Relaxed crystal structures

Ti3O5 (C2/m), relaxed in PBE:
{"group": "C2/m", "cell": {"a": 9.796, "b": 3.859, "c": 9.335, "beta": 91.17}, "sites": [["Ti", "4i", 0.0573, 0, 0.3603], ["Ti", "4i", 0.1321, 0, 0.0443], ["Ti", "4i", 0.2196, 0, 0.7377], ["O", "4i", 0.0415, 0, 0.8479], ["O", "4i", 0.1273, 0, 0.5584], ["O", "4i", 0.2439, 0, 0.2433], ["O", "4i", 0.3273, 0, 0.945], ["O", "4i", 0.4104, 0, 0.6592]]}

TiBO3 (C2/c), relaxed in PBE:
{"group": "C2/c", "cell": {"a": 8.955, "b": 8.452, "c": 4.65, "beta": 99.34}, "sites": [["Ti", "4e", 0, 0.8872, 0.25], ["Ti", "4e", 0, 0.2849, 0.25], ["B", "8f", 0.3001, 0.0788, 0.2046], ["O", "8f", 0.13, 0.0903, 0.1548], ["O", "8f", 0.3699, 0.218, 0.3478], ["O", "8f", 0.3493, 0.059, 0.9067]]}

Ti2BO4 (Fd-3m), relaxed in PBE:
{"group": "Fd-3m", "origin": 2, "cell": {"a": 7.885}, "sites": [["B", "8a", 0.125, 0.125, 0.125], ["Ti", "16d", 0.5, 0.5, 0.5], ["O", "32e", 0.2352, 0.2352, 0.2352]]}

Ti3CO2 (Immm), relaxed in PBE:
{"group": "Immm", "cell": {"a": 3.025, "b": 9.421, "c": 4.235}, "sites": [["C", "2a", 0, 0, 0], ["O", "4g", 0, 0.3267, 0], ["Ti", "2c", 0.5, 0.5, 0], ["Ti", "4h", 0, 0.3519, 0.5]]}

Ti2O2N (Pnma), relaxed in PBE:
{"group": "Pnma", "cell": {"a": 7.926, "b": 2.856, "c": 8.161}, "sites": [["Ti", "4c", 0.985, 0.25, 0.3272], ["Ti", "4c", 0.3025, 0.25, 0.5034], ["O", "4c", 0.0478, 0.25, 0.8698], ["N", "4c", 0.875, 0.25, 0.5669], ["O", "4c", 0.2225, 0.25, 0.1795]]}

TiVO3 (Pnma), relaxed in PBE:
{"group": "Pnma", "cell": {"a": 7.827, "b": 2.835, "c": 8.064}, "sites": [["V", "4c", 0.9707, 0.25, 0.3139], ["Ti", "4c", 0.3004, 0.25, 0.5187], ["O", "4c", 0.055, 0.25, 0.8735], ["O", "4c", 0.8828, 0.25, 0.5492], ["O", "4c", 0.2091, 0.25, 0.1933]]}

BeTi2O4 (Fd-3m), relaxed in PBE:
{"group": "Fd-3m", "origin": 2, "cell": {"a": 8.065}, "sites": [["Be", "8a", 0.125, 0.125, 0.125], ["Ti", "16d", 0.5, 0.5, 0.5], ["O", "32e", 0.2456, 0.2456, 0.2456]]}

Ga2O3 (Pnma), no spin, relaxed in PBE:
{"group": "Pnma", "cell": {"a": 5.315, "b": 2.82, "c": 13.574}, "sites": [["Ga", "4c", 0.0754, 0.25, 0.2024], ["Ga", "4c", 0.7691, 0.25, 0.5146], ["O", "4c", 0.0672, 0.25, 0.4202], ["O", "4c", 0.4331, 0.25, 0.5824], ["O", "4c", 0.1789, 0.25, 0.7501]]}
